Relaxed point defects in Lu2P3N7 (P-421m)

Each is one defect in a periodic cell, named by the atoms that it adds and removes. Nearby atoms may have rearranged, and its site needn't be the most stable one. Unless it was free, the lattice is the bulk crystal's, which may come from another functional.

Hf in place of one Lu atom (HfLu15N56P24, charge -1), relaxed in r2SCAN:
96
Lattice="-7.3091 -7.3091 0 7.3091 -7.3091 0 0 -7.3091 9.8595" pbc="T T T"
P -3.637 -3.657 0.007
P 0 -0.018 0.007
P 2.61 -8.357 0.152
P -4.7 -8.335 0.197
P -2.631 -6.267 0.198
P 4.701 -6.266 0.152
N 3.665 -7.322 0.844
N -1.191 -14.008 0.936
N -3.04 -12.164 0.94
N 3.044 -9.774 0.936
N -6.145 -7.985 0.947
N 1.2 -7.924 0.941
N -3.745 -7.221 0.946
N -2.981 -4.821 0.947
N -4.225 -9.759 0.953
N -1.206 -6.739 0.953
N 1.115 -12.079 1.434
N -1.018 -9.946 1.407
N 1.041 -4.695 1.382
N -1.026 -2.629 1.396
Lu -6.136 -9.811 2.393
Lu -1.154 -4.827 2.391
Lu -1.136 -12.163 2.453
Lu 1.199 -9.829 2.453
Lu -2.479 -8.486 2.514
Lu 4.826 -8.481 2.514
Lu 2.493 -6.15 2.497
Hf 2.474 -13.438 2.772
N -2.647 -13.592 3.523
N -4.709 -8.281 3.503
N 2.628 -8.318 3.523
N -2.682 -6.257 3.503
N 0.433 -13.462 3.805
N 2.5 -11.397 3.806
N -0.617 -15.846 3.973
N -4.833 -11.594 3.957
N -2.446 -10.354 3.98
N 4.883 -10.345 3.975
N -0.609 -8.517 3.979
N 0.632 -6.129 3.958
N 0.063 -11.026 4.094
N 0.017 -3.672 4.057
P 1.061 -4.715 4.748
P 1.241 -12.205 4.79
P -0.983 -9.98 4.754
P 6.287 -9.94 4.758
P -0.034 -14.617 4.862
P -3.652 -10.96 4.906
P 3.654 -10.931 4.864
P -0.004 -7.312 4.905
P 2.61 -15.625 5.084
P -2.628 -13.575 5.091
P 4.661 -13.575 5.084
P 2.611 -8.337 5.091
N 1.19 -15.173 5.833
N 3.767 -14.732 5.8
N -3.658 -14.616 5.813
N -1.201 -14.007 5.843
N 4.21 -12.155 5.834
N -4.341 -9.783 5.811
N 3.044 -9.763 5.844
N -1.18 -6.621 5.811
N -3.048 -12.149 5.867
N 1.184 -7.917 5.866
N -1.025 -17.248 6.327
N -6.251 -12.022 6.32
N -1.042 -9.921 6.33
N 0.995 -11.963 6.368
Lu 1.172 -17.105 7.321
Lu 2.463 -13.43 7.302
Lu -1.16 -12.127 7.311
Lu 6.141 -12.137 7.319
Lu 1.163 -9.807 7.309
Lu -2.483 -15.793 7.467
Lu -4.814 -13.461 7.468
Lu -2.479 -8.489 7.482
N 2.612 -15.68 8.442
N 4.713 -13.578 8.441
N -4.668 -15.66 8.484
N -2.614 -13.611 8.485
N -2.439 -17.675 8.914
N -0.596 -15.833 8.912
N -6.666 -13.455 8.931
N 0.613 -13.436 8.908
N -4.818 -11.607 8.93
N 2.474 -11.576 8.905
N -2.455 -10.352 8.915
N -0.614 -8.509 8.913
N 0.033 -18.307 9.016
N 0.007 -10.971 8.978
P 1.082 -19.355 9.722
P -1.014 -17.258 9.701
P 1.054 -12.017 9.668
P -1.029 -9.935 9.685
P -3.643 -18.279 9.855
P 0.006 -14.63 9.856

Hf in place of one Lu atom (HfLu15N56P24, atomic moments summing to 0.7 μB), loosely relaxed in r2SCAN:
96
Lattice="-7.3091 -7.3091 0 7.3091 -7.3091 0 0 -7.3091 9.8595" pbc="T T T"
P -3.645 -3.665 0.005
P 0.009 -0.012 0.005
P -4.695 -8.353 0.179
P 2.619 -8.359 0.159
P -2.614 -6.271 0.178
P 4.704 -6.274 0.158
N -1.184 -14.005 0.937
N -3.034 -12.164 0.937
N -4.252 -9.778 0.94
N 3.042 -9.779 0.938
N 1.2 -7.928 0.938
N -3.684 -7.282 0.895
N 3.668 -7.323 0.855
N -1.188 -6.711 0.938
N -6.124 -7.955 0.955
N -3.012 -4.842 0.954
N 1.079 -12.042 1.432
N -1.027 -9.936 1.401
N 1.042 -4.697 1.383
N -1.026 -2.63 1.397
Lu -1.155 -12.147 2.4
Lu -6.131 -9.806 2.403
Lu 1.183 -9.807 2.401
Lu -1.157 -4.833 2.399
Lu -2.492 -8.475 2.513
Lu 4.828 -8.484 2.524
Lu 2.49 -6.147 2.506
Hf 2.523 -13.488 2.624
N -2.623 -13.586 3.517
N -4.698 -8.32 3.505
N 2.621 -8.342 3.518
N -2.644 -6.267 3.505
N 0.606 -13.426 3.925
N 2.466 -11.573 3.926
N -0.611 -15.813 3.983
N -4.84 -11.591 3.961
N 0 -10.961 4.05
N 4.849 -10.35 3.986
N -2.467 -10.345 3.983
N -0.622 -8.496 3.981
N 0.628 -6.124 3.963
N 0.004 -3.661 4.057
P 1.047 -12.01 4.726
P 1.05 -4.705 4.748
P -1.043 -9.92 4.754
P 6.273 -9.927 4.756
P 0.006 -14.611 4.908
P -3.662 -10.967 4.915
P 3.647 -10.97 4.91
P 0.003 -7.303 4.914
P 2.615 -15.646 5.084
P -2.613 -13.579 5.086
P 4.682 -13.579 5.084
P 2.614 -8.352 5.086
N 3.711 -14.675 5.797
N -3.635 -14.64 5.795
N -1.178 -13.978 5.846
N -4.311 -9.781 5.837
N 3.014 -9.787 5.847
N -1.182 -6.653 5.836
N 1.205 -15.199 5.863
N -3.048 -12.158 5.866
N 4.239 -12.167 5.863
N 1.194 -7.917 5.865
N -1.03 -17.242 6.326
N -6.26 -12.013 6.319
N 1.046 -12.012 6.296
N -1.033 -9.931 6.324
Lu 1.178 -17.112 7.329
Lu -1.165 -12.142 7.324
Lu 6.149 -12.141 7.326
Lu 1.178 -9.8 7.325
Lu 2.489 -13.456 7.416
Lu -2.479 -15.798 7.463
Lu -4.817 -13.458 7.451
Lu -2.477 -8.491 7.463
N 2.625 -15.668 8.448
N 4.703 -13.59 8.448
N -4.677 -15.669 8.467
N -2.608 -13.599 8.465
N -2.446 -17.671 8.91
N -0.6 -15.827 8.906
N -6.669 -13.447 8.924
N 0.623 -13.437 8.902
N -4.827 -11.602 8.92
N 2.475 -11.588 8.901
N -2.456 -10.358 8.917
N -0.609 -8.507 8.914
N 0.023 -18.299 9.012
N 0.008 -10.971 8.976
P 1.073 -19.346 9.715
P -1.023 -17.249 9.693
P 1.051 -12.014 9.673
P -1.031 -9.932 9.687
P 0.009 -14.63 9.849
P 3.665 -10.973 9.85

Hf in place of one Lu atom (HfLu31N112P48, charge +1), relaxed in r2SCAN:
192
Lattice="7.3091 7.3091 -9.8595 7.3091 -7.3091 -9.8595 -7.3091 7.3091 -9.8595" pbc="T T T"
P 7.303 7.305 -29.565
N 6.695 6.111 -25.602
P 6.262 4.691 -24.813
P 7.316 7.297 -24.665
P 3.652 3.654 -24.639
P 4.698 8.355 -24.489
N 3.67 7.304 -23.779
N 3.032 4.845 -23.696
N 6.142 7.959 -23.743
N 4.272 9.77 -23.703
N 6.272 4.698 -23.244
Lu 6.14 2.48 -22.235
Lu 8.478 4.818 -22.247
Lu 4.819 6.133 -22.111
Lu 2.492 8.483 -22.121
N 4.683 1.029 -21.086
N 2.618 6.269 -21.118
N 4.698 8.35 -21.123
N 7.908 1.192 -20.654
N 2.482 3.021 -20.65
N 9.776 3.027 -20.659
N 4.849 4.266 -20.65
N 6.688 6.12 -20.66
N 2.463 10.365 -20.654
N 7.314 3.658 -20.588
P 1.078 2.577 -19.868
P 8.35 2.613 -19.884
P 6.274 4.698 -19.882
P 1.042 9.923 -19.884
P 10.966 3.649 -19.715
P 3.658 3.661 -19.706
P 0.006 7.307 -19.715
P 4.7 8.355 -19.553
P 12 1.04 -19.55
P 4.682 1.057 -19.52
P 2.615 6.273 -19.549
N 10.963 -0.006 -18.851
N 3.66 7.311 -18.851
N 8.496 -0.619 -18.773
N 3.561 0.094 -18.779
N 6.093 0.587 -18.752
N 13.426 0.627 -18.773
N 11.579 2.46 -18.768
N 3.027 4.847 -18.773
N 1.195 6.694 -18.768
N 6.122 7.93 -18.774
N 4.275 9.778 -18.774
N 1.174 -0.62 -18.737
N 4.274 2.481 -18.738
N 1.135 2.52 -18.283
N 8.339 2.615 -18.315
N -1.021 4.675 -18.299
N 6.278 4.692 -18.312
N 1.04 9.935 -18.315
N -1.037 11.995 -18.312
Lu -1.176 2.479 -17.317
Lu 6.151 2.501 -17.309
Lu 1.173 4.834 -17.315
Lu 8.485 4.83 -17.312
Lu -1.171 9.785 -17.312
Lu 1.153 12.123 -17.308
Lu 4.834 -1.178 -17.216
Lu 12.121 -1.18 -17.192
Lu 9.797 1.172 -17.197
Lu 4.832 6.15 -17.193
Lu 2.487 8.481 -17.197
Hf 2.501 1.154 -17.128
N 9.924 -1.037 -16.188
N 2.6 -0.937 -16.206
N 12.004 1.039 -16.199
N 4.592 1.054 -16.206
N 2.616 6.271 -16.199
N -2.614 8.343 -16.184
N 4.693 8.349 -16.188
N 0.683 1.166 -15.767
N 2.488 2.971 -15.767
N 6.678 -1.181 -15.74
N 7.925 1.197 -15.745
N 9.778 3.037 -15.731
N 0.013 3.641 -15.665
N 7.314 3.66 -15.655
N -2.456 4.264 -15.73
N 4.852 4.268 -15.743
N -0.609 6.11 -15.73
N 6.689 6.124 -15.725
N 0.62 8.495 -15.731
N 2.457 10.35 -15.745
N -0.006 10.958 -15.655
N -2.47 11.583 -15.725
P 6.262 -2.607 -14.957
P 1.051 2.604 -14.964
P 8.355 2.617 -14.956
P -1.034 4.688 -14.957
P 6.273 4.701 -14.954
P 1.038 9.918 -14.956
P 7.313 0.005 -14.803
P 3.666 3.648 -14.807
P -3.652 3.654 -14.785
P 0.001 7.306 -14.785
P 3.65 10.961 -14.804
P 2.61 -1.023 -14.621
P 9.924 -1.041 -14.618
P 4.678 1.045 -14.621
P 2.609 6.266 -14.63
P -2.612 8.349 -14.615
P 4.696 8.349 -14.619
N 3.014 -2.459 -13.885
N 1.189 -0.616 -13.852
N 3.658 -0.003 -13.908
N 6.114 0.641 -13.885
N 4.271 2.466 -13.852
N 3.005 4.821 -13.885
N -3.652 7.307 -13.91
N 3.66 7.295 -13.92
N 4.268 9.777 -13.851
N 8.497 -0.613 -13.85
N -4.267 4.844 -13.838
N 1.194 6.692 -13.843
N -1.19 7.922 -13.837
N 6.118 7.932 -13.836
N -3.035 9.772 -13.835
N 8.342 -4.688 -13.376
N 6.265 -2.61 -13.386
N 1.056 2.598 -13.401
N 8.348 2.615 -13.387
N -1.028 4.683 -13.388
N 6.266 4.693 -13.385
N 1.041 9.924 -13.387
Lu 6.135 -4.82 -12.379
Lu 8.479 -2.484 -12.378
Lu -1.165 2.485 -12.389
Lu 6.142 2.49 -12.388
Lu 1.173 4.816 -12.39
Lu 8.487 4.821 -12.376
Lu -2.479 6.137 -12.262
Lu 4.833 6.148 -12.252
Lu -4.823 8.474 -12.263
Lu 2.479 8.47 -12.262
Lu 4.831 -1.175 -12.245
Lu 2.488 1.166 -12.245
N 2.623 -1.047 -11.263
N 4.702 1.033 -11.263
N 2.614 6.266 -11.264
N 4.695 8.347 -11.259
N -4.683 6.28 -11.226
N 7.944 -6.137 -10.79
N 4.859 -3.047 -10.793
N 6.702 -1.205 -10.792
N 0.622 1.188 -10.803
N 7.937 1.187 -10.799
N 2.467 3.034 -10.804
N -2.462 4.275 -10.804
N 4.844 4.276 -10.801
N -0.619 6.117 -10.803
N 6.698 6.115 -10.791
N 7.332 -3.679 -10.677
N 7.306 3.65 -10.728
N 0.004 3.651 -10.733
P 6.281 -2.627 -10.009
P 1.044 2.611 -10.025
P -1.037 4.692 -10.031
P 6.266 4.689 -10.022
P 0.002 -0.001 -9.858
P -3.649 3.664 -9.854
P 3.655 3.653 -9.858
P -0.009 7.304 -9.853
P 2.615 -1.045 -9.691
P 4.701 1.039 -9.691
P -4.711 6.281 -9.661
P 2.609 6.264 -9.693
N 3.658 -0.003 -8.992
N 3.041 -2.467 -8.915
N 1.193 -0.621 -8.917
N 6.122 0.613 -8.915
N 4.277 2.462 -8.917
N 3.033 4.842 -8.915
N -4.242 4.871 -8.892
N 1.041 2.615 -8.457
N -1.036 4.691 -8.461
Lu -1.161 2.482 -7.456
Lu 1.171 4.82 -7.455
Lu 4.823 -1.172 -7.326
Lu 2.488 1.171 -7.327
N 2.62 -1.039 -6.324
N 0.619 1.193 -5.863
N 2.462 3.036 -5.863
N -2.472 4.287 -5.881
N -0.004 3.659 -5.792
P 1.039 2.616 -5.088
P 0.001 0.003 -4.919
P 2.615 -1.042 -4.755
N 1.192 -0.619 -3.975

Hf in place of one Lu atom (HfLu15N56P24, charge +1), relaxed in HSE06:
96
Lattice="-7.3091 -7.3091 0 7.3091 -7.3091 0 0 -7.3091 9.8595" pbc="T T T"
P -3.648 -10.96 0.005
P 3.658 -10.962 0.005
P -0.004 -7.317 0.005
P -0.002 -0.004 0.005
P 2.611 -8.35 0.16
P -4.708 -8.339 0.191
P -2.626 -6.258 0.191
P 4.694 -6.266 0.158
N -1.191 -13.987 0.928
N -3.04 -12.159 0.939
N 3.023 -9.774 0.93
N 1.194 -7.924 0.94
N 3.66 -7.315 0.853
N -3.744 -7.221 0.929
N -4.238 -9.749 0.954
N -6.13 -7.928 0.969
N -1.216 -6.727 0.953
N -3.037 -4.835 0.968
N 1.146 -12.11 1.426
N -1.014 -9.951 1.411
N 1.029 -4.684 1.4
N -1.031 -2.624 1.402
Lu -1.17 -12.147 2.394
Lu -6.147 -9.798 2.407
Lu 1.181 -9.793 2.397
Lu -1.165 -4.817 2.404
Lu -2.475 -8.493 2.503
Lu 4.821 -8.479 2.52
Lu 2.483 -6.139 2.508
Hf 2.503 -13.466 2.588
N -2.618 -13.579 3.515
N 2.614 -8.348 3.516
N -4.709 -8.24 3.509
N -2.726 -6.257 3.507
N -0.618 -15.813 3.984
N 0.69 -13.45 3.956
N -4.85 -11.576 3.97
N 2.486 -11.649 3.954
N -2.46 -10.342 3.983
N 4.849 -10.343 3.987
N -0.618 -8.504 3.98
N 0.616 -6.113 3.972
N 0.009 -10.977 4.056
N -0.003 -3.655 4.064
P 1.049 -12.013 4.753
P -1.037 -9.926 4.756
P 6.269 -9.923 4.765
P 1.043 -4.697 4.753
P 0.009 -14.625 4.912
P -3.658 -10.968 4.911
P 3.661 -10.972 4.913
P 0.005 -7.307 4.91
P 2.609 -15.638 5.092
P -2.612 -13.579 5.081
P 4.673 -13.573 5.091
P 2.615 -8.353 5.082
N -3.622 -14.651 5.788
N 3.655 -14.619 5.803
N -1.168 -13.959 5.825
N -4.291 -9.765 5.822
N 2.995 -9.796 5.828
N -1.199 -6.672 5.818
N 1.189 -15.236 5.86
N -3.051 -12.162 5.857
N 4.272 -12.154 5.858
N 1.198 -7.913 5.859
N -1.038 -17.235 6.332
N -6.264 -12.009 6.321
N 1.051 -12.015 6.315
N -1.035 -9.929 6.323
Lu 1.175 -17.113 7.332
Lu -1.171 -12.137 7.329
Lu 6.15 -12.141 7.328
Lu 1.173 -9.794 7.331
Lu -4.816 -13.459 7.439
Lu -2.475 -15.801 7.479
Lu 2.484 -13.449 7.469
Lu -2.484 -8.482 7.464
N -4.678 -15.659 8.486
N 2.615 -15.663 8.452
N -2.617 -13.597 8.486
N 4.697 -13.58 8.451
N -2.444 -17.664 8.932
N -0.605 -15.831 8.93
N -6.667 -13.45 8.923
N 0.609 -13.426 8.932
N -4.824 -11.602 8.921
N 2.462 -11.57 8.93
N -2.459 -10.348 8.93
N -0.613 -8.505 8.928
N 0.028 -18.306 9.038
N -0.001 -10.966 8.986
P 1.085 -19.358 9.703
P -1.019 -17.254 9.703
P 1.037 -12.001 9.693
P -1.036 -9.928 9.694

Hf in place of one Lu atom (HfLu15N56P24, atomic moments summing to 0.7 μB), relaxed in HSE06:
96
Lattice="-7.3091 -7.3091 0 7.3091 -7.3091 0 0 -7.3091 9.8595" pbc="T T T"
P -7.299 -7.321 0.006
P -3.643 -3.664 0.006
P -4.693 -8.35 0.175
P 2.62 -8.359 0.157
P -2.616 -6.272 0.174
P 4.704 -6.276 0.156
N -1.186 -14.005 0.93
N -3.032 -12.166 0.927
N -4.256 -9.774 0.932
N 3.041 -9.778 0.932
N -6.117 -7.95 0.95
N 1.202 -7.931 0.929
N -3.682 -7.283 0.891
N 3.667 -7.322 0.852
N -1.191 -6.708 0.929
N -3.017 -4.848 0.948
N 1.082 -12.045 1.434
N -1.027 -9.936 1.401
N 1.045 -4.7 1.385
N -1.027 -2.629 1.396
Lu -1.155 -12.148 2.398
Lu -6.13 -9.808 2.393
Lu 1.184 -9.809 2.398
Lu -1.157 -4.834 2.39
Lu -2.489 -8.478 2.514
Lu 4.829 -8.486 2.521
Lu 2.491 -6.147 2.512
Hf 2.522 -13.485 2.618
N -2.621 -13.587 3.517
N -4.699 -8.312 3.507
N 2.621 -8.345 3.518
N -2.654 -6.266 3.505
N 0.616 -13.429 3.931
N 2.466 -11.581 3.932
N -0.612 -15.816 3.988
N -4.845 -11.588 3.972
N -2.463 -10.341 3.99
N 4.852 -10.347 3.991
N -0.622 -8.5 3.989
N 0.627 -6.119 3.973
N 0.002 -10.965 4.054
N 0.002 -3.661 4.058
P 1.048 -12.012 4.728
P -1.04 -9.923 4.756
P 6.273 -9.928 4.759
P 1.046 -4.701 4.753
P 0.005 -14.611 4.905
P -3.66 -10.966 4.915
P 3.648 -10.969 4.906
P 0.003 -7.304 4.914
P 2.616 -15.643 5.083
P -2.615 -13.58 5.083
P 4.679 -13.58 5.082
P 2.615 -8.35 5.084
N 3.706 -14.67 5.795
N -3.637 -14.638 5.791
N -1.181 -13.98 5.837
N -4.308 -9.777 5.832
N 3.015 -9.784 5.839
N -1.186 -6.655 5.83
N 1.205 -15.201 5.853
N -3.046 -12.161 5.857
N 4.239 -12.169 5.852
N 1.196 -7.92 5.858
N -1.032 -17.241 6.326
N -6.262 -12.012 6.32
N 1.053 -12.019 6.295
N -1.031 -9.933 6.324
Lu 1.175 -17.11 7.327
Lu -1.166 -12.143 7.32
Lu 6.146 -12.139 7.325
Lu 1.178 -9.799 7.32
Lu 2.492 -13.457 7.427
Lu -2.478 -15.797 7.466
Lu -4.819 -13.456 7.452
Lu -2.472 -8.493 7.466
N 2.624 -15.67 8.449
N 4.705 -13.589 8.448
N -4.68 -15.665 8.466
N -2.611 -13.596 8.465
N -2.445 -17.666 8.918
N -0.602 -15.829 8.916
N -6.666 -13.445 8.934
N 0.625 -13.435 8.91
N -4.829 -11.602 8.932
N 2.472 -11.587 8.909
N -2.453 -10.355 8.925
N -0.607 -8.511 8.923
N 0.023 -18.3 9.017
N 0.009 -10.974 8.98
P 1.072 -19.344 9.72
P -1.022 -17.25 9.696
P 1.051 -12.014 9.678
P -1.029 -9.934 9.689
P 0.007 -14.629 9.851
P 3.665 -10.97 9.852

Hf in place of one Lu atom (HfLu15N56P24, charge -1), relaxed in HSE06:
96
Lattice="-7.3091 -7.3091 0 7.3091 -7.3091 0 0 -7.3091 9.8595" pbc="T T T"
P -3.637 -3.657 0.008
P 0.002 -0.019 0.009
P 2.613 -8.358 0.151
P -4.697 -8.334 0.196
P -2.631 -6.268 0.195
P 4.702 -6.268 0.15
N 3.667 -7.322 0.84
N -1.191 -14.008 0.93
N -3.037 -12.166 0.932
N -4.228 -9.758 0.948
N 3.043 -9.773 0.931
N -6.141 -7.987 0.942
N 1.202 -7.927 0.934
N -3.74 -7.224 0.942
N -1.207 -6.737 0.946
N -2.978 -4.823 0.94
N 1.118 -12.083 1.437
N -1.018 -9.946 1.408
N 1.041 -4.696 1.379
N -1.026 -2.629 1.394
Lu -6.135 -9.808 2.392
Lu -1.157 -4.829 2.389
Lu -1.136 -12.164 2.453
Lu 1.2 -9.828 2.453
Lu -2.476 -8.49 2.514
Lu 4.826 -8.483 2.511
Lu 2.493 -6.149 2.499
Hf 2.474 -13.437 2.778
N -2.648 -13.593 3.524
N -4.709 -8.275 3.503
N 2.628 -8.318 3.525
N -2.689 -6.256 3.503
N 0.438 -13.455 3.811
N 2.492 -11.402 3.811
N -0.619 -15.845 3.979
N -4.837 -11.594 3.964
N -2.443 -10.352 3.989
N 4.881 -10.341 3.981
N -0.611 -8.52 3.987
N 0.634 -6.127 3.965
N 0.065 -11.028 4.102
N 0.013 -3.672 4.06
P 1.241 -12.206 4.78
P -0.981 -9.982 4.757
P 6.285 -9.94 4.76
P 1.058 -4.712 4.75
P -0.033 -14.613 4.862
P -3.653 -10.958 4.906
P 3.649 -10.93 4.862
P -0.005 -7.311 4.905
P 2.609 -15.616 5.082
P -2.631 -13.575 5.088
P 4.653 -13.573 5.081
P 2.61 -8.334 5.089
N 1.19 -15.17 5.828
N 3.77 -14.733 5.801
N -3.662 -14.612 5.809
N -1.205 -14.005 5.835
N 4.207 -12.154 5.827
N -4.344 -9.776 5.803
N 3.041 -9.759 5.838
N -1.186 -6.618 5.8
N -3.046 -12.149 5.86
N 1.184 -7.919 5.86
N -1.026 -17.247 6.327
N -6.254 -12.019 6.318
N -1.038 -9.926 6.33
N 1.006 -11.974 6.356
Lu 1.173 -17.104 7.321
Lu 2.467 -13.433 7.308
Lu -1.156 -12.132 7.306
Lu 6.14 -12.138 7.32
Lu 1.168 -9.811 7.306
Lu -2.481 -15.794 7.467
Lu -4.817 -13.457 7.47
Lu -2.471 -8.494 7.479
N 2.614 -15.68 8.443
N 4.715 -13.58 8.442
N -4.667 -15.659 8.486
N -2.615 -13.61 8.485
N -2.438 -17.671 8.921
N -0.598 -15.836 8.919
N -6.662 -13.454 8.939
N 0.616 -13.437 8.913
N -4.82 -11.61 8.937
N 2.473 -11.577 8.911
N -2.454 -10.348 8.92
N -0.615 -8.511 8.92
N 0.033 -18.309 9.024
N 0.007 -10.973 8.981
P 1.083 -19.356 9.727
P -1.014 -17.259 9.704
P 1.053 -12.017 9.669
P -1.028 -9.936 9.686
P -3.643 -18.278 9.856
P 0.006 -14.631 9.856
